Relaxed structures from a DFT study of AlHMe2 adsorbed on bare Rh(111)

They can include metastable forms and reference structures, such as a clean host or a free molecule. Learned potentials proposed many of the starting structures, and made any amorphous part.

A slab (AlC2H7Rh64), relaxed in r2SCAN+rVV10 with the first 32 atoms held:
74
Lattice="10.7142 0 0 -5.3571 9.2788 0 0 0 27" pbc="T T F"
Rh 0 1.546 5
Rh 2.679 1.546 5
Rh 5.357 1.546 5
Rh 8.036 1.546 5
Rh -1.339 3.866 5
Rh 1.339 3.866 5
Rh 4.018 3.866 5
Rh 6.696 3.866 5
Rh -2.679 6.186 5
Rh 0 6.186 5
Rh 2.679 6.186 5
Rh 5.357 6.186 5
Rh -4.018 8.506 5
Rh -1.339 8.506 5
Rh 1.339 8.506 5
Rh 4.018 8.506 5
Rh 1.339 0.773 7.187
Rh 4.018 0.773 7.187
Rh 6.696 0.773 7.187
Rh 9.375 0.773 7.187
Rh 0 3.093 7.187
Rh 2.679 3.093 7.187
Rh 5.357 3.093 7.187
Rh 8.036 3.093 7.187
Rh -1.339 5.413 7.187
Rh 1.339 5.413 7.187
Rh 4.018 5.413 7.187
Rh 6.696 5.413 7.187
Rh -2.679 7.732 7.187
Rh 0 7.732 7.187
Rh 2.679 7.732 7.187
Rh 5.357 7.732 7.187
Rh 5.345 0.008 9.332
Rh 8.04 0.006 9.332
Rh -1.335 2.318 9.345
Rh 4.003 2.317 9.347
Rh 6.692 2.324 9.338
Rh -2.677 4.642 9.337
Rh 0.003 4.632 9.329
Rh 2.671 4.633 9.33
Rh 5.348 4.643 9.337
Rh -1.35 6.973 9.335
Rh 1.334 6.964 9.329
Rh 4.019 6.973 9.335
Rh 6.692 6.96 9.312
Rh 0.005 0.023 9.361
Rh 2.666 0.023 9.36
Rh 1.334 2.31 9.38
Rh 5.367 1.548 11.479
Rh 8.005 1.548 11.478
Rh -1.361 3.897 11.48
Rh 1.326 3.906 11.479
Rh 4.021 3.891 11.476
Rh 6.686 3.882 11.488
Rh -2.693 6.202 11.483
Rh -0.008 6.199 11.48
Rh 2.669 6.2 11.485
Rh 5.354 6.2 11.487
Rh -4.022 8.478 11.49
Rh -1.334 8.502 11.497
Rh 1.333 8.505 11.483
Rh 3.998 8.504 11.492
Rh -0.059 1.58 11.708
Rh 2.716 1.575 11.701
Al 1.323 0.615 13.499
H -0.856 3.028 13.732
H 3.556 3 13.71
C -0.494 1.992 13.77
C 3.12 1.994 13.772
H 9.409 1.351 14.123
H 3.878 1.317 14.173
H 0.241 2.044 14.598
H 2.359 2.132 14.563
H -4.027 9.175 14.907

A slab (AlC2H7Rh64), relaxed in r2SCAN+rVV10 with the first 32 atoms held:
74
Lattice="10.7142 0 0 -5.3571 9.2788 0 0 0 27" pbc="T T F"
Rh 0 1.546 5
Rh 2.679 1.546 5
Rh 5.357 1.546 5
Rh 8.036 1.546 5
Rh -1.339 3.866 5
Rh 1.339 3.866 5
Rh 4.018 3.866 5
Rh 6.696 3.866 5
Rh -2.679 6.186 5
Rh 0 6.186 5
Rh 2.679 6.186 5
Rh 5.357 6.186 5
Rh -4.018 8.506 5
Rh -1.339 8.506 5
Rh 1.339 8.506 5
Rh 4.018 8.506 5
Rh 1.339 0.773 7.187
Rh 4.018 0.773 7.187
Rh 6.696 0.773 7.187
Rh 9.375 0.773 7.187
Rh 0 3.093 7.187
Rh 2.679 3.093 7.187
Rh 5.357 3.093 7.187
Rh 8.036 3.093 7.187
Rh -1.339 5.413 7.187
Rh 1.339 5.413 7.187
Rh 4.018 5.413 7.187
Rh 6.696 5.413 7.187
Rh -2.679 7.732 7.187
Rh 0 7.732 7.187
Rh 2.679 7.732 7.187
Rh 5.357 7.732 7.187
Rh 0.007 0.002 9.34
Rh 8.023 0 9.34
Rh -1.34 2.332 9.338
Rh 1.339 2.325 9.34
Rh 4.016 2.317 9.328
Rh 6.689 2.321 9.339
Rh -2.671 4.647 9.329
Rh 2.67 4.646 9.332
Rh 5.356 4.644 9.333
Rh -0.009 4.657 9.347
Rh -4.016 6.972 9.321
Rh 1.324 6.966 9.339
Rh 4.009 6.962 9.341
Rh -1.346 6.965 9.373
Rh -2.666 9.267 9.358
Rh -0.014 9.264 9.356
Rh -0.012 1.556 11.49
Rh 2.66 1.562 11.48
Rh 5.363 1.566 11.48
Rh 8.038 1.555 11.489
Rh -1.352 3.863 11.492
Rh 1.34 3.853 11.488
Rh 4.016 3.872 11.48
Rh 6.69 3.876 11.492
Rh -2.74 6.173 11.499
Rh 2.699 6.194 11.491
Rh 5.351 6.188 11.487
Rh -4.042 8.513 11.493
Rh 1.364 8.521 11.483
Rh 4.016 8.515 11.491
Rh 0.057 6.164 11.616
Rh -1.345 8.559 11.698
H 0.437 6.091 13.171
Al -1.412 6.782 13.463
H 4.579 0.803 13.709
C -1.145 9.049 13.775
H -2.085 9.086 14.334
H -0.377 8.552 14.391
H -1.929 5.155 15.335
C -1.808 6.24 15.288
H -2.739 6.691 15.64
H -1.014 6.521 15.985

A slab (AlC2H7Rh64), relaxed in r2SCAN+rVV10 with the first 32 atoms held:
74
Lattice="10.7142 0 0 -5.3571 9.2788 0 0 0 27" pbc="T T F"
Rh 0 1.546 5
Rh 2.679 1.546 5
Rh 5.357 1.546 5
Rh 8.036 1.546 5
Rh -1.339 3.866 5
Rh 1.339 3.866 5
Rh 4.018 3.866 5
Rh 6.696 3.866 5
Rh -2.679 6.186 5
Rh 0 6.186 5
Rh 2.679 6.186 5
Rh 5.357 6.186 5
Rh -4.018 8.506 5
Rh -1.339 8.506 5
Rh 1.339 8.506 5
Rh 4.018 8.506 5
Rh 1.339 0.773 7.187
Rh 4.018 0.773 7.187
Rh 6.696 0.773 7.187
Rh 9.375 0.773 7.187
Rh 0 3.093 7.187
Rh 2.679 3.093 7.187
Rh 5.357 3.093 7.187
Rh 8.036 3.093 7.187
Rh -1.339 5.413 7.187
Rh 1.339 5.413 7.187
Rh 4.018 5.413 7.187
Rh 6.696 5.413 7.187
Rh -2.679 7.732 7.187
Rh 0 7.732 7.187
Rh 2.679 7.732 7.187
Rh 5.357 7.732 7.187
Rh 1.34 2.33 9.34
Rh 4.018 2.324 9.338
Rh 6.694 2.316 9.34
Rh 9.369 2.319 9.339
Rh 0.007 4.64 9.326
Rh 5.351 4.643 9.328
Rh 8.033 4.641 9.334
Rh -1.332 6.968 9.331
Rh 6.688 6.959 9.339
Rh -2.674 9.277 9.34
Rh 0.001 9.273 9.338
Rh 2.679 9.274 9.332
Rh 5.348 9.275 9.34
Rh 2.671 4.661 9.358
Rh 1.338 6.963 9.373
Rh 3.994 6.959 9.356
Rh 0.001 1.549 11.492
Rh 2.668 1.547 11.49
Rh 5.321 1.57 11.518
Rh 8.057 1.57 11.515
Rh -1.35 3.868 11.488
Rh 1.325 3.858 11.49
Rh 4.015 3.853 11.48
Rh 6.692 3.885 11.484
Rh -2.683 6.189 11.488
Rh -0.055 6.154 11.51
Rh 5.369 6.197 11.483
Rh -4.021 8.511 11.491
Rh -1.366 8.505 11.498
Rh 1.34 8.536 11.545
Rh 4.032 8.519 11.488
Rh 2.716 6.165 11.718
H 6.681 0.763 12.515
Al 1.152 7.028 13.447
H 4.229 5.566 13.73
C 3.214 5.974 13.794
H 2.63 5.239 14.361
H 3.323 6.893 14.386
C 0.617 7.261 15.302
H -0.377 7.711 15.345
H 0.578 6.305 15.832
H 1.308 7.916 15.839

The free adsorbate (AlC2H7), relaxed in r2SCAN+rVV10:
10
AlC2H7
Al -0.566 -0.337 0.229
H -1.849 -1.09 0.796
C 1.053 -1.364 -0.115
H 1.559 -1.592 0.83
H 1.776 -0.84 -0.743
H 0.838 -2.331 -0.578
C -0.67 1.586 -0.064
H -1.481 1.834 -0.757
H -0.91 2.111 0.866
H 0.248 2.022 -0.461

A slab (AlC2H7Rh64), relaxed in rev-vdW-DF2 with the first 32 atoms held:
74
Lattice="10.7806 0 0 -5.3903 9.3363 0 0 0 27.1674" pbc="T T F"
Rh 0 1.556 5.031
Rh 2.696 1.556 5.031
Rh 5.39 1.556 5.031
Rh 8.086 1.556 5.031
Rh -1.347 3.89 5.031
Rh 1.347 3.89 5.031
Rh 4.043 3.89 5.031
Rh 6.737 3.89 5.031
Rh -2.696 6.224 5.031
Rh 0 6.224 5.031
Rh 2.696 6.224 5.031
Rh 5.39 6.224 5.031
Rh -4.043 8.559 5.031
Rh -1.347 8.559 5.031
Rh 1.347 8.559 5.031
Rh 4.043 8.559 5.031
Rh 1.347 0.778 7.232
Rh 4.043 0.778 7.232
Rh 6.737 0.778 7.232
Rh 9.433 0.778 7.232
Rh 0 3.112 7.232
Rh 2.696 3.112 7.232
Rh 5.39 3.112 7.232
Rh 8.086 3.112 7.232
Rh -1.347 5.447 7.232
Rh 1.347 5.447 7.232
Rh 4.043 5.447 7.232
Rh 6.738 5.447 7.232
Rh -2.696 7.78 7.232
Rh 0 7.78 7.232
Rh 2.696 7.78 7.232
Rh 5.39 7.78 7.232
Rh -0.003 0.004 9.392
Rh 2.692 -0.001 9.386
Rh 5.383 0.001 9.398
Rh 8.084 0.012 9.396
Rh 1.339 2.341 9.386
Rh 4.04 2.339 9.392
Rh 6.744 2.34 9.384
Rh -1.357 2.359 9.416
Rh -2.697 4.675 9.443
Rh -0.023 4.671 9.411
Rh 2.685 4.671 9.398
Rh 5.394 4.681 9.383
Rh -4.031 6.99 9.417
Rh -1.361 6.989 9.414
Rh 1.336 7.003 9.398
Rh 4.047 7.005 9.397
Rh -0.003 1.537 11.546
Rh 2.693 1.563 11.549
Rh -4.068 8.581 11.545
Rh -1.34 8.584 11.549
Rh 5.383 1.566 11.562
Rh 8.07 1.553 11.56
Rh 1.37 3.902 11.553
Rh 4.039 3.894 11.557
Rh 6.679 3.871 11.562
Rh 0.018 6.243 11.553
Rh 2.693 6.234 11.562
Rh 5.363 6.231 11.565
Rh 1.349 8.567 11.563
Rh 4.03 8.565 11.56
Rh -1.29 3.863 11.763
Rh -2.702 6.294 11.76
Al 7.927 4.58 13.55
C -0.71 3.706 13.842
H 0.393 3.668 13.766
C -2.587 6.87 13.844
H -2.073 7.847 13.77
H -1.043 2.767 14.31
H -3.573 7.045 14.299
H -0.868 4.535 14.564
H -1.954 6.327 14.579
H 7.392 4.256 15.007

A slab (AlC2H7Rh64), relaxed in vdW-DF2 with the first 32 atoms held:
74
Lattice="11.1738 0 0 -5.5869 9.6768 0 0 0 28.1583" pbc="T T F"
Rh 0 1.612 5.215
Rh 2.794 1.612 5.215
Rh 5.587 1.612 5.215
Rh 8.381 1.612 5.215
Rh -1.396 4.032 5.215
Rh 1.396 4.032 5.215
Rh 4.19 4.032 5.215
Rh 6.983 4.032 5.215
Rh -2.794 6.451 5.215
Rh 0 6.451 5.215
Rh 2.794 6.451 5.215
Rh 5.587 6.451 5.215
Rh -4.19 8.871 5.215
Rh -1.396 8.871 5.215
Rh 1.396 8.871 5.215
Rh 4.19 8.871 5.215
Rh 1.396 0.806 7.495
Rh 4.19 0.806 7.495
Rh 6.983 0.806 7.495
Rh 9.777 0.806 7.495
Rh 0 3.226 7.495
Rh 2.794 3.226 7.495
Rh 5.587 3.226 7.495
Rh 8.381 3.226 7.495
Rh -1.396 5.645 7.495
Rh 1.396 5.645 7.495
Rh 4.19 5.645 7.495
Rh 6.983 5.645 7.495
Rh -2.794 8.064 7.495
Rh 0 8.064 7.495
Rh 2.794 8.064 7.495
Rh 5.587 8.064 7.495
Rh 5.581 -0.001 9.735
Rh 8.38 0.013 9.735
Rh 11.17 0.003 9.732
Rh 1.386 2.426 9.722
Rh 4.19 2.426 9.728
Rh 6.995 2.425 9.719
Rh 2.783 4.844 9.735
Rh 5.595 4.854 9.716
Rh 1.38 7.255 9.74
Rh 4.198 7.26 9.736
Rh -2.796 9.672 9.722
Rh -1.408 2.454 9.763
Rh -2.794 4.846 9.79
Rh -0.033 4.839 9.757
Rh -4.17 7.239 9.764
Rh -1.416 7.237 9.759
Rh -0.002 1.594 11.962
Rh 2.795 1.621 11.963
Rh 5.58 1.624 11.983
Rh 8.367 1.613 11.979
Rh 1.424 4.045 11.964
Rh 4.188 4.037 11.976
Rh 6.922 4.011 11.985
Rh 0.008 6.465 11.976
Rh 2.791 6.461 11.981
Rh 5.562 6.46 11.983
Rh -4.214 8.892 11.962
Rh -1.387 8.897 11.959
Rh 1.4 8.878 11.984
Rh 4.176 8.877 11.979
Rh -1.32 3.997 12.325
Rh -2.801 6.539 12.316
Al 8.118 4.691 14.009
H 0.381 3.615 14.343
H -2.342 8.186 14.345
C -0.693 3.796 14.428
C -2.696 7.157 14.434
H -1.149 2.933 14.914
H -3.672 7.171 14.921
H -0.801 4.683 15.061
H -1.968 6.641 15.068
H 7.731 4.445 15.511

A slab (AlC2H7Rh64), relaxed in rev-vdW-DF2 with the first 32 atoms held:
74
Lattice="10.7806 0 0 -5.3903 9.3363 0 0 0 27.1674" pbc="T T F"
Rh 0 1.556 5.031
Rh 2.696 1.556 5.031
Rh 5.39 1.556 5.031
Rh 8.086 1.556 5.031
Rh -1.347 3.89 5.031
Rh 1.347 3.89 5.031
Rh 4.043 3.89 5.031
Rh 6.737 3.89 5.031
Rh -2.696 6.224 5.031
Rh 0 6.224 5.031
Rh 2.696 6.224 5.031
Rh 5.39 6.224 5.031
Rh -4.043 8.559 5.031
Rh -1.347 8.559 5.031
Rh 1.347 8.559 5.031
Rh 4.043 8.559 5.031
Rh 1.347 0.778 7.232
Rh 4.043 0.778 7.232
Rh 6.737 0.778 7.232
Rh 9.433 0.778 7.232
Rh 0 3.112 7.232
Rh 2.696 3.112 7.232
Rh 5.39 3.112 7.232
Rh 8.086 3.112 7.232
Rh -1.347 5.447 7.232
Rh 1.347 5.447 7.232
Rh 4.043 5.447 7.232
Rh 6.738 5.447 7.232
Rh -2.696 7.78 7.232
Rh 0 7.78 7.232
Rh 2.696 7.78 7.232
Rh 5.39 7.78 7.232
Rh 2.698 0 9.399
Rh 1.347 2.344 9.399
Rh 4.042 2.339 9.397
Rh 6.734 2.332 9.4
Rh 9.427 2.334 9.398
Rh 0.005 4.668 9.386
Rh 2.686 4.691 9.419
Rh 5.383 4.672 9.388
Rh 8.082 4.671 9.394
Rh -1.343 7.011 9.392
Rh 1.347 7.006 9.431
Rh 4.018 7.001 9.417
Rh 6.728 7.004 9.398
Rh -0.001 9.332 9.4
Rh 2.695 9.333 9.393
Rh 5.381 9.334 9.4
Rh 0 1.558 11.564
Rh 2.685 1.557 11.562
Rh 5.354 1.58 11.589
Rh 8.106 1.579 11.586
Rh -1.359 3.891 11.56
Rh 1.333 3.882 11.562
Rh 4.04 3.878 11.552
Rh 6.733 3.909 11.557
Rh -2.701 6.228 11.56
Rh -0.055 6.193 11.578
Rh 5.402 6.235 11.553
Rh -4.046 8.563 11.563
Rh -1.374 8.558 11.571
Rh 1.348 8.588 11.611
Rh 4.056 8.571 11.561
Rh 2.73 6.204 11.792
H 6.722 0.774 12.592
Al 1.133 7.085 13.528
H 4.23 5.536 13.825
C 3.228 5.996 13.876
H 3.367 6.93 14.45
H 2.602 5.29 14.451
C 0.625 7.325 15.401
H -0.363 7.806 15.45
H 0.566 6.362 15.93
H 1.347 7.966 15.93

A slab (AlC2H7Rh64), relaxed in vdW-DF2 with the first 32 atoms held:
74
Lattice="11.1738 0 0 -5.5869 9.6768 0 0 0 28.1583" pbc="T T F"
Rh 0 1.612 5.215
Rh 2.794 1.612 5.215
Rh 5.587 1.612 5.215
Rh 8.381 1.612 5.215
Rh -1.396 4.032 5.215
Rh 1.396 4.032 5.215
Rh 4.19 4.032 5.215
Rh 6.983 4.032 5.215
Rh -2.794 6.451 5.215
Rh 0 6.451 5.215
Rh 2.794 6.451 5.215
Rh 5.587 6.451 5.215
Rh -4.19 8.871 5.215
Rh -1.396 8.871 5.215
Rh 1.396 8.871 5.215
Rh 4.19 8.871 5.215
Rh 1.396 0.806 7.495
Rh 4.19 0.806 7.495
Rh 6.983 0.806 7.495
Rh 9.777 0.806 7.495
Rh 0 3.226 7.495
Rh 2.794 3.226 7.495
Rh 5.587 3.226 7.495
Rh 8.381 3.226 7.495
Rh -1.396 5.645 7.495
Rh 1.396 5.645 7.495
Rh 4.19 5.645 7.495
Rh 6.983 5.645 7.495
Rh -2.794 8.064 7.495
Rh 0 8.064 7.495
Rh 2.794 8.064 7.495
Rh 5.587 8.064 7.495
Rh 2.797 -0.001 9.737
Rh 1.397 2.43 9.74
Rh 4.188 2.425 9.736
Rh 6.979 2.414 9.74
Rh 9.771 2.419 9.737
Rh -2.796 4.842 9.731
Rh 0.01 4.835 9.719
Rh 5.577 4.843 9.724
Rh -1.387 7.266 9.733
Rh 6.972 7.26 9.736
Rh 0.004 9.668 9.743
Rh 2.796 9.672 9.728
Rh 5.576 9.672 9.74
Rh 2.783 4.87 9.762
Rh 1.399 7.259 9.781
Rh 4.156 7.253 9.762
Rh 0 1.615 11.987
Rh 2.783 1.613 11.98
Rh 5.539 1.644 12.02
Rh 8.412 1.639 12.009
Rh -1.411 4.034 11.978
Rh 1.383 4.031 11.981
Rh 4.184 4.027 11.968
Rh 6.977 4.056 11.972
Rh -0.059 6.41 12.014
Rh -2.802 6.455 11.982
Rh 5.591 6.461 11.968
Rh -4.195 8.875 11.98
Rh -1.43 8.869 11.992
Rh 4.199 8.875 11.982
Rh 1.403 8.9 12.052
Rh 2.828 6.427 12.393
H 6.967 0.829 12.968
Al 1.021 7.426 13.981
H 4.406 5.637 14.417
C 3.433 6.13 14.459
H 2.741 5.475 14.991
H 3.556 7.076 14.991
C 0.678 7.601 15.912
H -0.282 8.098 16.07
H 0.642 6.622 16.398
H 1.457 8.196 16.397

A slab (Rh64), relaxed in vdW-DF2 with the first 32 atoms held:
64
Lattice="11.1738 0 0 -5.5869 9.6768 0 0 0 28.1583" pbc="T T F"
Rh 0 1.612 5.215
Rh 2.794 1.612 5.215
Rh 5.587 1.612 5.215
Rh 8.381 1.612 5.215
Rh -1.396 4.032 5.215
Rh 1.396 4.032 5.215
Rh 4.19 4.032 5.215
Rh 6.983 4.032 5.215
Rh -2.794 6.451 5.215
Rh 0 6.451 5.215
Rh 2.794 6.451 5.215
Rh 5.587 6.451 5.215
Rh -4.19 8.871 5.215
Rh -1.396 8.871 5.215
Rh 1.396 8.871 5.215
Rh 4.19 8.871 5.215
Rh 1.396 0.806 7.495
Rh 4.19 0.806 7.495
Rh 6.983 0.806 7.495
Rh 9.777 0.806 7.495
Rh 0 3.226 7.495
Rh 2.794 3.226 7.495
Rh 5.587 3.226 7.495
Rh 8.381 3.226 7.495
Rh -1.396 5.645 7.495
Rh 1.396 5.645 7.495
Rh 4.19 5.645 7.495
Rh 6.983 5.645 7.495
Rh -2.794 8.064 7.495
Rh 0 8.064 7.495
Rh 2.794 8.064 7.495
Rh 5.587 8.064 7.495
Rh 2.788 0.004 9.737
Rh 5.582 0.004 9.737
Rh 8.375 0.003 9.737
Rh 11.169 0.004 9.737
Rh 1.392 2.423 9.737
Rh 4.185 2.423 9.737
Rh 6.979 2.422 9.738
Rh 9.772 2.422 9.737
Rh -0.005 4.842 9.737
Rh 2.788 4.842 9.737
Rh 5.581 4.842 9.738
Rh 8.374 4.842 9.736
Rh -1.402 7.261 9.737
Rh 1.392 7.261 9.737
Rh 4.185 7.261 9.737
Rh 6.978 7.261 9.737
Rh -0.008 1.618 11.984
Rh 2.786 1.618 11.984
Rh 5.579 1.618 11.984
Rh 8.373 1.618 11.984
Rh -1.403 4.037 11.984
Rh 1.389 4.037 11.984
Rh 4.183 4.037 11.984
Rh 6.976 4.037 11.984
Rh -2.801 6.456 11.985
Rh -0.008 6.456 11.984
Rh 2.786 6.456 11.984
Rh 5.58 6.456 11.985
Rh -4.198 8.875 11.984
Rh -1.404 8.876 11.984
Rh 1.389 8.875 11.984
Rh 4.183 8.875 11.985
